Relaxed structures: In0.9375Al0.0625As0.3125P0.6875/Hg0.25Zn0.75Se0.25Te0.75 on InAs0.5P0.5(110)

Each layer is strained to the substrate's lattice, and an alloy is one quasirandom cell.

Bulk Hg0.25Zn0.75Se0.25Te0.75, strained in its (110) plane (4 Hg, 4 Se, 12 Te and 12 Zn atoms), relaxed in r2SCAN+rVV10:
32
Lattice="8.4655 0 0 0 11.972 0 0 0 8.7439" pbc="T T T"
Hg 8.415 0.173 0.97
Te 2.124 4.525 0.972
Te 2.212 10.536 0.976
Te 6.327 4.395 1.087
Zn 4.271 5.968 1.056
Zn 8.413 5.958 1.071
Te 6.258 10.383 1.104
Zn 4.292 0.15 1.154
Se 4.364 1.44 3.303
Te 8.369 1.638 3.325
Hg 2.257 3.091 3.348
Te 4.304 7.266 3.315
Te 8.371 7.293 3.316
Zn 6.33 8.907 3.295
Hg 2.104 8.976 3.268
Zn 6.218 3.07 3.398
Zn 4.287 0.118 5.39
Se 6.323 4.444 5.474
Zn 4.253 5.819 5.519
Zn 8.43 5.815 5.499
Te 6.238 10.364 5.47
Hg 8.42 0.063 5.596
Se 2.124 4.553 5.586
Te 2.232 10.505 5.574
Zn 2.093 3.059 7.534
Zn 6.385 3.079 7.535
Te 4.257 1.548 7.614
Se 8.459 1.795 7.602
Te 4.249 7.383 7.625
Te 8.456 7.426 7.626
Zn 2.155 8.926 7.646
Zn 6.32 8.94 7.655

A superlattice of the two layers (2 Al, 10 As, 8 Hg, 30 In, 22 P, 8 Se, 24 Te and 24 Zn atoms), relaxed in r2SCAN:
128
Lattice="8.4655 0 0 0 11.972 0 0 0 34.0999" pbc="T T T"
As 2.112 4.436 0.917
P 6.368 10.441 0.893
P 6.357 4.5 0.963
In 4.217 11.8 1.007
In 8.454 5.934 1.109
P 2.104 10.351 1.082
In 0.015 11.876 1.079
In 4.245 5.916 1.196
In 2.071 2.914 3.023
In 6.397 2.956 2.987
In 6.315 9.035 3.034
As 4.245 1.441 3.066
P 8.456 1.438 3.103
As 0.101 7.63 3.104
P 4.137 7.63 3.104
Al 2.163 9.033 3.087
As 2.123 4.477 5.134
As 6.341 4.501 5.125
P 2.123 10.382 5.085
In 0.012 6.032 5.201
In 4.218 6.071 5.158
P 6.352 10.459 5.159
In 0.013 11.894 5.162
In 4.227 11.883 5.2
P 0.004 1.435 7.232
In 2.127 2.883 7.212
In 6.345 2.929 7.248
In 2.116 8.951 7.24
In 6.356 8.964 7.228
P 4.236 1.427 7.26
P 4.243 7.512 7.258
P 8.461 7.509 7.268
As 2.12 4.482 9.287
P 6.345 4.506 9.291
In 4.257 6.024 9.339
In 8.438 5.998 9.322
P 6.356 10.468 9.294
In 0.021 11.901 9.305
In 4.221 11.88 9.321
P 2.119 10.388 9.383
In 6.393 2.972 11.331
Al 2.166 9.016 11.348
P 8.456 1.446 11.353
In 2.077 2.921 11.377
As 0.106 7.601 11.42
P 4.136 7.619 11.367
In 6.316 9.012 11.388
As 4.248 1.441 11.455
P 2.124 10.369 13.337
As 6.338 4.56 13.422
In 4.206 6.094 13.438
In 0.024 11.885 13.407
As 2.13 4.498 13.464
P 6.358 10.459 13.498
In 0.025 6.056 13.57
In 4.22 11.865 13.598
P 0.002 1.52 15.381
In 6.305 2.869 15.419
In 2.124 8.88 15.435
In 2.175 2.841 15.479
In 6.351 8.882 15.493
P 4.241 7.469 15.579
P 4.252 1.381 15.695
P 0 7.478 15.684
Hg 8.377 0.239 17.476
Zn 4.283 6.127 17.476
Zn 8.411 6.091 17.561
Zn 4.294 0.226 17.747
Te 2.135 4.615 17.662
Te 2.206 10.581 17.698
Te 6.32 4.474 17.758
Te 6.247 10.417 17.871
Se 4.358 1.481 19.941
Te 8.358 1.631 19.913
Te 4.309 7.219 19.903
Te 8.369 7.266 19.934
Hg 2.115 8.931 19.948
Hg 2.229 3.106 20.018
Zn 6.32 8.861 19.997
Zn 6.225 3.093 20.062
Zn 4.286 0.141 22.016
Se 6.331 4.452 22.139
Zn 4.255 5.819 22.142
Zn 8.435 5.823 22.138
Te 6.232 10.38 22.121
Hg 8.424 0.074 22.207
Te 2.239 10.514 22.219
Se 2.12 4.56 22.251
Te 4.256 1.558 24.245
Se 8.458 1.782 24.247
Zn 2.085 3.055 24.19
Zn 6.391 3.081 24.196
Te 8.455 7.452 24.248
Te 4.248 7.389 24.256
Zn 2.159 8.943 24.307
Zn 6.313 8.956 24.302
Hg 8.421 0.176 26.379
Te 2.119 4.54 26.353
Zn 4.268 5.98 26.443
Zn 8.416 5.98 26.43
Te 2.214 10.527 26.406
Zn 4.287 0.149 26.513
Te 6.332 4.413 26.482
Te 6.256 10.392 26.49
Se 4.355 1.474 28.633
Te 8.365 1.638 28.747
Hg 2.237 3.115 28.733
Te 4.294 7.27 28.71
Te 8.372 7.31 28.672
Zn 6.323 8.911 28.676
Zn 6.224 3.084 28.795
Hg 2.102 9.009 28.751
Zn 4.288 0.144 30.692
Zn 8.42 5.802 30.825
Te 6.223 10.383 30.834
Se 6.329 4.419 30.908
Zn 4.255 5.811 30.906
Hg 8.402 0.089 31.04
Se 2.107 4.546 30.99
Te 2.237 10.545 31.056
Te 4.254 1.618 32.876
Te 8.46 7.516 32.863
Zn 2.049 3.105 32.999
Te 4.243 7.477 32.96
Zn 6.403 3.195 33.111
Zn 6.337 9.065 33.115
Se 8.443 1.718 33.162
Zn 2.136 9.046 33.238
